Relaxed structures: Pm-3m TbHg(110) on Cc Cu2GeS3(010)

2 cells of TbHg(110) on 1 of Cu2GeS3(010), with [1-1-1] along [100]; the film is strained by +0.7% and −0.1% in the plane and −0.1% along its normal. The learned potential PET-MAD placed the film on the substrate, for up to three pairs of terminations. DFT then relaxed up to 6 Å on each side of the interface, with the rest of the substrate held and the rest of the film rigid, and the same atoms of each slab alone.

The interface (16 Cu, 8 Ge, 10 Hg, 24 S and 10 Tb atoms), relaxed in r2SCAN+rVV10:
68
Lattice="6.4006 0 0 2.0957 6.0674 0 0 0 48" pbc="T T F"
S 4.347 5.29 7.393
S 6.481 2.336 7.486
Ge 4.618 3.259 8.073
Cu 0.426 0.239 8.18
S 3.253 2.242 9.441
Cu 5.266 6.007 9.384
Cu 1.083 2.986 9.464
S 7.461 5.287 9.534
Cu 4.253 3.042 11.343
S 4.297 5.325 11.343
Ge 2.177 5.94 11.313
S 6.411 2.219 11.359
S 3.251 2.277 13.232
S 7.448 5.258 13.21
Cu 5.296 6.067 13.239
Ge 1.139 2.917 13.265
S 6.424 2.263 15.051
Cu 4.281 3.032 15.104
S 4.271 5.297 15.112
Cu 2.129 6.066 15.059
Cu 1.048 3.033 16.924
S 7.499 5.311 16.932
Ge 5.387 5.951 16.898
S 3.2 2.224 16.953
S 6.451 2.277 18.817
Ge 4.34 2.917 18.85
S 4.248 5.258 18.795
Cu 2.096 6.067 18.824
S 3.224 2.263 20.636
Cu 5.329 6.066 20.644
Cu 1.081 3.032 20.69
S 7.472 5.297 20.698
S 6.4 2.224 22.538
Cu 4.249 3.033 22.51
S 4.299 5.311 22.517
Ge 2.187 5.951 22.484
Cu 3.254 0.05 24.341
S 3.242 2.299 24.392
S 7.441 5.26 24.374
Ge 1.121 2.908 24.474
S 4.273 5.319 26.13
Cu 2.125 6.044 26.229
S 6.383 2.262 26.296
Cu 4.239 3.062 26.276
S 7.448 5.342 28.113
S 3.254 2.311 28.181
Cu 7.401 2.968 28.206
Ge 4.877 5.609 28.235
Tb 4.894 1.197 29.969
Tb 2.867 4.316 30.043
Hg 1.567 1.321 30.469
Hg 6.039 4.032 30.505
Hg 3.764 2.642 32.707
Hg 7.997 5.677 32.729
Tb 4.846 5.711 32.832
Tb 6.981 2.647 32.91
Hg 1.747 1.21 35.389
Tb 4.948 1.21 35.389
Tb 2.795 4.243 35.389
Hg 5.996 4.243 35.389
Hg 3.87 2.737 38.021
Tb 7.068 2.724 37.988
Tb 4.915 5.758 37.988
Hg 8.118 5.771 38.021
Hg 1.738 1.217 40.604
Tb 4.941 1.214 40.589
Tb 2.789 4.248 40.589
Hg 5.987 4.251 40.604

The strained slab of Pm-3m TbHg(110) alone (10 Hg and 10 Tb atoms), relaxed in r2SCAN+rVV10:
20
Lattice="6.4006 0 0 2.0957 6.0674 0 0 0 24" pbc="T T F"
Tb 4.917 1.201 6.832
Tb 2.768 4.237 6.834
Hg 1.718 1.203 6.931
Hg 5.968 4.235 6.932
Hg 3.846 2.718 9.349
Hg 8.09 5.753 9.349
Tb 7.045 2.719 9.447
Tb 4.89 5.752 9.455
Hg 1.72 1.2 12.004
Tb 4.92 1.2 12.004
Tb 2.768 4.234 12.004
Hg 5.968 4.234 12.004
Hg 3.842 2.728 14.636
Tb 7.04 2.715 14.603
Tb 4.888 5.748 14.603
Hg 8.09 5.761 14.636
Hg 1.711 1.208 17.219
Tb 4.914 1.205 17.204
Tb 2.761 4.239 17.204
Hg 5.959 4.241 17.219
